Relaxed structures from a DFT study of C2H2 adsorbed on Ir(111), with a quarter layer of O in fcc hollows (2×2)

They can include metastable forms and reference structures, such as a clean host or a free molecule. Learned potentials proposed many of the starting structures, and made any amorphous part.

A slab (C2H2Ir64O4), relaxed in r2SCAN+rVV10 with the first 32 atoms held:
72
Lattice="10.8437 0 0 -5.4218 9.3909 0 0 0 29" pbc="T T F"
Ir 0 1.565 5
Ir 2.711 1.565 5
Ir 5.422 1.565 5
Ir 8.133 1.565 5
Ir -1.355 3.913 5
Ir 1.355 3.913 5
Ir 4.066 3.913 5
Ir 6.777 3.913 5
Ir -2.711 6.261 5
Ir 0 6.261 5
Ir 2.711 6.261 5
Ir 5.422 6.261 5
Ir -4.066 8.608 5
Ir -1.355 8.608 5
Ir 1.355 8.608 5
Ir 4.066 8.608 5
Ir 1.355 0.783 7.213
Ir 4.066 0.783 7.213
Ir 6.777 0.783 7.213
Ir 9.488 0.783 7.213
Ir 0 3.13 7.213
Ir 2.711 3.13 7.213
Ir 5.422 3.13 7.213
Ir 8.133 3.13 7.213
Ir -1.355 5.478 7.213
Ir 1.355 5.478 7.213
Ir 4.066 5.478 7.213
Ir 6.777 5.478 7.213
Ir -2.711 7.826 7.213
Ir 0 7.826 7.213
Ir 2.711 7.826 7.213
Ir 5.422 7.826 7.213
Ir 2.71 -0.001 9.374
Ir -1.351 2.347 9.388
Ir 1.358 2.338 9.412
Ir 6.779 2.346 9.405
Ir 4.072 2.352 9.386
Ir -2.703 4.686 9.389
Ir 0.011 4.687 9.392
Ir 2.718 4.69 9.412
Ir 5.414 4.688 9.396
Ir -1.359 7.042 9.401
Ir 1.369 7.044 9.401
Ir 4.074 7.043 9.419
Ir 6.778 7.035 9.377
Ir -5.416 9.386 9.377
Ir 0.007 9.388 9.38
Ir 2.714 9.388 9.384
Ir -0.022 6.261 11.549
Ir 2.675 1.507 11.575
Ir 0.034 1.566 11.624
Ir 5.47 1.592 11.637
Ir 8.085 1.597 11.64
Ir -1.301 3.921 11.561
Ir 4.02 3.928 11.648
Ir 6.767 3.856 11.634
Ir -2.665 6.279 11.631
Ir 2.708 6.303 11.601
Ir 5.404 6.279 11.611
Ir -1.357 8.541 11.628
Ir -4.066 8.588 11.565
Ir 1.351 8.592 11.553
Ir 4.082 8.581 11.618
Ir 1.363 3.902 11.653
O 4.087 0.767 12.866
O 9.473 0.791 12.879
O 6.79 5.463 12.869
C 2.716 3.835 13.299
O 2.689 6.187 13.679
H 2.727 2.92 13.891
C 2.697 5.005 14.11
H 2.694 4.904 15.202

A slab (C2H2Ir64O4), relaxed in r2SCAN+rVV10 with the first 32 atoms held:
72
Lattice="10.8437 0 0 -5.4218 9.3909 0 0 0 29" pbc="T T F"
Ir 0 1.565 5
Ir 2.711 1.565 5
Ir 5.422 1.565 5
Ir 8.133 1.565 5
Ir -1.355 3.913 5
Ir 1.355 3.913 5
Ir 4.066 3.913 5
Ir 6.777 3.913 5
Ir -2.711 6.261 5
Ir 0 6.261 5
Ir 2.711 6.261 5
Ir 5.422 6.261 5
Ir -4.066 8.608 5
Ir -1.355 8.608 5
Ir 1.355 8.608 5
Ir 4.066 8.608 5
Ir 1.355 0.783 7.213
Ir 4.066 0.783 7.213
Ir 6.777 0.783 7.213
Ir 9.488 0.783 7.213
Ir 0 3.13 7.213
Ir 2.711 3.13 7.213
Ir 5.422 3.13 7.213
Ir 8.133 3.13 7.213
Ir -1.355 5.478 7.213
Ir 1.355 5.478 7.213
Ir 4.066 5.478 7.213
Ir 6.777 5.478 7.213
Ir -2.711 7.826 7.213
Ir 0 7.826 7.213
Ir 2.711 7.826 7.213
Ir 5.422 7.826 7.213
Ir -1.353 2.35 9.386
Ir 1.359 2.337 9.41
Ir 4.07 2.35 9.386
Ir 6.784 2.345 9.406
Ir -2.695 4.689 9.39
Ir -0.002 4.69 9.417
Ir 2.706 4.685 9.387
Ir 5.423 4.684 9.393
Ir -4.055 7.032 9.377
Ir -1.356 7.042 9.421
Ir 1.351 7.044 9.402
Ir 4.08 7.041 9.4
Ir -5.413 9.389 9.369
Ir -2.706 9.387 9.383
Ir 0.006 9.386 9.381
Ir 2.713 9.388 9.38
Ir 2.738 6.264 11.546
Ir 0.039 1.5 11.569
Ir 2.679 1.572 11.632
Ir 5.469 1.595 11.634
Ir 8.084 1.593 11.639
Ir -1.307 3.923 11.644
Ir 4.015 3.927 11.564
Ir 6.787 3.854 11.632
Ir -2.688 6.282 11.611
Ir 0.009 6.299 11.601
Ir 5.379 6.28 11.635
Ir -4.061 8.587 11.56
Ir -1.362 8.586 11.614
Ir 1.37 8.589 11.553
Ir 4.081 8.55 11.63
Ir 1.349 3.909 11.656
O 4.087 0.796 12.879
O 9.469 0.771 12.873
O 6.769 5.462 12.868
C -0.001 3.833 13.3
O 0.015 6.186 13.681
H -0.015 2.919 13.891
C -0.003 5.004 14.112
H -0.028 4.903 15.203

A slab (Ir64O4), relaxed in r2SCAN+rVV10 with the first 32 atoms held:
68
Lattice="10.8437 0 0 -5.4218 9.3909 0 0 0 25" pbc="T T F"
Ir 0 1.565 5
Ir 2.711 1.565 5
Ir 5.422 1.565 5
Ir 8.133 1.565 5
Ir -1.355 3.913 5
Ir 1.355 3.913 5
Ir 4.066 3.913 5
Ir 6.777 3.913 5
Ir -2.711 6.261 5
Ir 0 6.261 5
Ir 2.711 6.261 5
Ir 5.422 6.261 5
Ir -4.066 8.608 5
Ir -1.355 8.608 5
Ir 1.355 8.608 5
Ir 4.066 8.608 5
Ir 1.355 0.783 7.213
Ir 4.066 0.783 7.213
Ir 6.777 0.783 7.213
Ir 9.488 0.783 7.213
Ir 0 3.13 7.213
Ir 2.711 3.13 7.213
Ir 5.422 3.13 7.213
Ir 8.133 3.13 7.213
Ir -1.355 5.478 7.213
Ir 1.355 5.478 7.213
Ir 4.066 5.478 7.213
Ir 6.777 5.478 7.213
Ir -2.711 7.826 7.213
Ir 0 7.826 7.213
Ir 2.711 7.826 7.213
Ir 5.422 7.826 7.213
Ir 1.355 2.334 9.403
Ir 4.072 2.35 9.383
Ir 6.781 2.345 9.403
Ir -1.347 2.35 9.38
Ir -2.704 4.692 9.381
Ir -0.004 4.731 9.428
Ir 2.715 4.693 9.383
Ir 5.423 4.69 9.382
Ir -4.054 7.042 9.379
Ir 1.326 7.031 9.425
Ir 4.078 7.051 9.401
Ir -5.418 9.388 9.371
Ir -2.704 9.381 9.379
Ir 0.006 9.387 9.382
Ir 2.713 9.382 9.379
Ir -1.336 7.032 9.452
Ir 1.374 3.863 11.548
Ir 2.761 6.27 11.548
Ir 0.045 1.572 11.623
Ir 2.669 1.588 11.635
Ir 5.467 1.595 11.637
Ir 8.071 1.598 11.645
Ir -1.347 3.902 11.557
Ir 4.028 3.935 11.566
Ir 6.775 3.859 11.637
Ir -2.723 6.283 11.609
Ir 5.378 6.287 11.635
Ir -4.069 8.61 11.561
Ir -1.38 8.607 11.611
Ir 1.365 8.603 11.558
Ir 4.081 8.566 11.624
Ir 0.012 6.255 11.683
O 4.073 0.81 12.88
O 9.475 0.789 12.861
O 6.757 5.459 12.878
O 0.023 6.171 13.444

A slab (C2H2Ir64O4), relaxed in rev-vdW-DF2 with the first 32 atoms held:
72
Lattice="10.9141 0 0 -5.4571 9.4519 0 0 0 29.1885" pbc="T T F"
Ir 0 1.575 5.033
Ir 2.729 1.575 5.033
Ir 5.457 1.575 5.033
Ir 8.186 1.575 5.033
Ir -1.364 3.938 5.033
Ir 1.364 3.938 5.033
Ir 4.092 3.938 5.033
Ir 6.821 3.938 5.033
Ir -2.729 6.302 5.033
Ir 0 6.302 5.033
Ir 2.729 6.302 5.033
Ir 5.457 6.302 5.033
Ir -4.092 8.664 5.033
Ir -1.364 8.664 5.033
Ir 1.364 8.664 5.033
Ir 4.092 8.664 5.033
Ir 1.364 0.788 7.26
Ir 4.092 0.788 7.26
Ir 6.821 0.788 7.26
Ir 9.55 0.788 7.26
Ir 0 3.15 7.26
Ir 2.729 3.15 7.26
Ir 5.457 3.15 7.26
Ir 8.186 3.15 7.26
Ir -1.364 5.514 7.26
Ir 1.364 5.514 7.26
Ir 4.092 5.514 7.26
Ir 6.821 5.514 7.26
Ir -2.729 7.877 7.26
Ir 0 7.877 7.26
Ir 2.729 7.877 7.26
Ir 5.457 7.877 7.26
Ir -1.362 2.366 9.449
Ir 4.095 2.365 9.447
Ir 2.722 4.716 9.448
Ir -4.083 7.078 9.439
Ir -2.725 9.449 9.445
Ir 0.005 9.449 9.443
Ir 2.731 9.449 9.441
Ir -5.45 9.45 9.431
Ir 1.367 2.354 9.476
Ir 6.828 2.36 9.472
Ir -2.714 4.72 9.452
Ir -0.002 4.722 9.477
Ir 5.458 4.716 9.454
Ir -1.366 7.089 9.485
Ir 1.359 7.089 9.462
Ir 4.106 7.088 9.464
Ir 0.036 1.51 11.641
Ir 4.041 3.954 11.639
Ir 2.754 6.304 11.622
Ir -4.088 8.644 11.634
Ir 1.378 8.645 11.626
Ir 2.699 1.582 11.704
Ir 5.502 1.604 11.707
Ir 8.14 1.601 11.712
Ir -1.316 3.947 11.718
Ir 1.359 3.934 11.733
Ir 6.831 3.883 11.704
Ir -2.71 6.321 11.683
Ir 0.008 6.341 11.676
Ir 5.417 6.319 11.708
Ir -1.372 8.646 11.686
Ir 4.105 8.608 11.702
O 4.114 0.801 12.968
O 9.53 0.776 12.962
O 6.814 5.497 12.958
C 0 3.867 13.382
O 0.012 6.228 13.767
H -0.014 2.944 13.975
C -0.006 5.037 14.198
H -0.033 4.935 15.298

A slab (C2H2Ir64O4), relaxed in vdW-DF2 with the first 32 atoms held:
72
Lattice="11.2731 0 0 -5.6365 9.7628 0 0 0 30.1484" pbc="T T F"
Ir 0 1.627 5.198
Ir 2.818 1.627 5.198
Ir 5.637 1.627 5.198
Ir 8.455 1.627 5.198
Ir -1.409 4.068 5.198
Ir 1.409 4.068 5.198
Ir 4.227 4.068 5.198
Ir 7.045 4.068 5.198
Ir -2.818 6.509 5.198
Ir 0 6.509 5.198
Ir 2.818 6.509 5.198
Ir 5.637 6.509 5.198
Ir -4.227 8.949 5.198
Ir -1.409 8.949 5.198
Ir 1.409 8.949 5.198
Ir 4.227 8.949 5.198
Ir 1.409 0.814 7.499
Ir 4.227 0.814 7.499
Ir 7.045 0.814 7.499
Ir 9.864 0.814 7.499
Ir 0 3.254 7.499
Ir 2.818 3.254 7.499
Ir 5.637 3.254 7.499
Ir 8.455 3.254 7.499
Ir -1.409 5.695 7.499
Ir 1.409 5.695 7.499
Ir 4.227 5.695 7.499
Ir 7.045 5.695 7.499
Ir -2.818 8.136 7.499
Ir 0 8.136 7.499
Ir 2.818 8.136 7.499
Ir 5.637 8.136 7.499
Ir 5.641 -0.001 9.742
Ir 8.456 0 9.743
Ir 4.229 2.442 9.749
Ir 2.807 4.865 9.749
Ir -4.215 7.308 9.741
Ir -5.627 9.761 9.729
Ir -2.814 9.759 9.747
Ir -1.409 2.444 9.754
Ir 1.409 2.429 9.777
Ir 7.05 2.441 9.78
Ir -2.802 4.873 9.757
Ir -0.006 4.873 9.779
Ir 5.637 4.872 9.759
Ir -1.411 7.321 9.788
Ir 1.398 7.323 9.764
Ir 4.242 7.324 9.768
Ir 0.071 1.559 12.027
Ir 4.155 4.086 12.012
Ir 2.838 6.512 11.998
Ir -4.226 8.922 12.007
Ir 1.425 8.931 11.998
Ir 2.722 1.67 12.119
Ir 5.72 1.686 12.118
Ir 8.366 1.683 12.124
Ir 7.056 3.971 12.111
Ir -1.35 4.086 12.114
Ir 1.393 4.065 12.143
Ir -2.753 6.564 12.083
Ir 0.005 6.572 12.056
Ir 5.533 6.551 12.118
Ir 4.232 8.844 12.114
Ir -1.426 8.881 12.09
O 4.242 0.836 13.279
O 9.831 0.804 13.296
O 7.036 5.683 13.271
C -0.01 4.042 13.822
O 0.02 6.413 14.223
H -0.027 3.123 14.401
C -0.009 5.212 14.643
H -0.04 5.098 15.733

A slab (C2H2Ir64O4), relaxed in RPBE with the first 32 atoms held:
72
Lattice="10.9911 0 0 -5.4956 9.5186 0 0 0 29.3944" pbc="T T F"
Ir 0 1.586 5.068
Ir 2.748 1.586 5.068
Ir 5.496 1.586 5.068
Ir 8.244 1.586 5.068
Ir -1.373 3.966 5.068
Ir 1.373 3.966 5.068
Ir 4.121 3.966 5.068
Ir 6.869 3.966 5.068
Ir -2.748 6.346 5.068
Ir 0 6.346 5.068
Ir 2.748 6.346 5.068
Ir 5.496 6.346 5.068
Ir -4.121 8.725 5.068
Ir -1.373 8.725 5.068
Ir 1.373 8.725 5.068
Ir 4.121 8.725 5.068
Ir 1.373 0.794 7.311
Ir 4.121 0.794 7.311
Ir 6.869 0.794 7.311
Ir 9.617 0.794 7.311
Ir 0 3.173 7.311
Ir 2.748 3.173 7.311
Ir 5.496 3.173 7.311
Ir 8.244 3.173 7.311
Ir -1.373 5.553 7.311
Ir 1.373 5.553 7.311
Ir 4.121 5.553 7.311
Ir 6.869 5.553 7.311
Ir -2.748 7.932 7.311
Ir 0 7.932 7.311
Ir 2.748 7.932 7.311
Ir 5.496 7.932 7.311
Ir 0.007 -0.001 9.493
Ir -1.372 2.384 9.513
Ir 1.377 2.369 9.542
Ir 4.125 2.383 9.51
Ir 6.877 2.377 9.538
Ir 2.74 4.749 9.512
Ir 5.497 4.748 9.517
Ir -2.732 4.752 9.516
Ir -0.002 4.755 9.545
Ir -4.11 7.128 9.501
Ir 1.368 7.139 9.527
Ir 4.137 7.138 9.528
Ir -2.744 9.516 9.508
Ir 0.005 9.516 9.504
Ir 2.75 9.516 9.504
Ir -1.375 7.138 9.554
Ir 0.035 1.517 11.72
Ir 4.067 3.983 11.715
Ir 2.776 6.35 11.698
Ir -4.117 8.706 11.708
Ir 1.389 8.706 11.701
Ir 2.721 1.592 11.784
Ir 5.54 1.616 11.789
Ir 8.198 1.613 11.793
Ir 6.881 3.912 11.786
Ir -1.318 3.978 11.806
Ir 1.366 3.963 11.82
Ir -2.734 6.366 11.761
Ir 0.007 6.391 11.763
Ir 5.456 6.363 11.788
Ir -1.383 8.712 11.764
Ir 4.136 8.669 11.782
O 4.144 0.809 13.064
O 9.595 0.775 13.055
O 6.859 5.535 13.053
C 0.006 3.907 13.481
O 0.021 6.278 13.892
H -0.005 2.986 14.073
C 0.005 5.079 14.31
H -0.016 4.963 15.408

A slab (Ir64O4), relaxed in vdW-DF2 with the first 32 atoms held:
68
Lattice="11.2731 0 0 -5.6365 9.7628 0 0 0 30.1484" pbc="T T F"
Ir 0 1.627 5.198
Ir 2.818 1.627 5.198
Ir 5.637 1.627 5.198
Ir 8.455 1.627 5.198
Ir -1.409 4.068 5.198
Ir 1.409 4.068 5.198
Ir 4.227 4.068 5.198
Ir 7.045 4.068 5.198
Ir -2.818 6.509 5.198
Ir 0 6.509 5.198
Ir 2.818 6.509 5.198
Ir 5.637 6.509 5.198
Ir -4.227 8.949 5.198
Ir -1.409 8.949 5.198
Ir 1.409 8.949 5.198
Ir 4.227 8.949 5.198
Ir 1.409 0.814 7.499
Ir 4.227 0.814 7.499
Ir 7.045 0.814 7.499
Ir 9.864 0.814 7.499
Ir 0 3.254 7.499
Ir 2.818 3.254 7.499
Ir 5.637 3.254 7.499
Ir 8.455 3.254 7.499
Ir -1.409 5.695 7.499
Ir 1.409 5.695 7.499
Ir 4.227 5.695 7.499
Ir 7.045 5.695 7.499
Ir -2.818 8.136 7.499
Ir 0 8.136 7.499
Ir 2.818 8.136 7.499
Ir 5.637 8.136 7.499
Ir -1.402 2.441 9.742
Ir 4.233 2.437 9.743
Ir -2.81 4.876 9.745
Ir 2.823 4.877 9.737
Ir 5.641 4.876 9.743
Ir -4.208 7.318 9.741
Ir -2.807 9.746 9.741
Ir -5.631 9.757 9.736
Ir 0.007 9.757 9.745
Ir 2.82 9.754 9.741
Ir 1.405 2.42 9.768
Ir 7.047 2.438 9.777
Ir -0.007 4.923 9.799
Ir -1.388 7.309 9.813
Ir 1.37 7.306 9.794
Ir 4.242 7.333 9.766
Ir -1.402 4.043 12.002
Ir 1.438 4.01 11.997
Ir 4.184 4.09 12.009
Ir 2.876 6.508 11.995
Ir -4.234 8.948 12.011
Ir 1.427 8.945 12.003
Ir 0.092 1.659 12.1
Ir 2.733 1.677 12.121
Ir 5.716 1.678 12.121
Ir 8.347 1.682 12.125
Ir 7.039 3.966 12.121
Ir -2.778 6.565 12.088
Ir 5.542 6.554 12.121
Ir 4.239 8.85 12.1
Ir -1.44 8.88 12.091
Ir 0.014 6.503 12.191
O 4.236 0.827 13.284
O 9.849 0.819 13.261
O 7.034 5.675 13.28
O 0.105 6.372 13.985
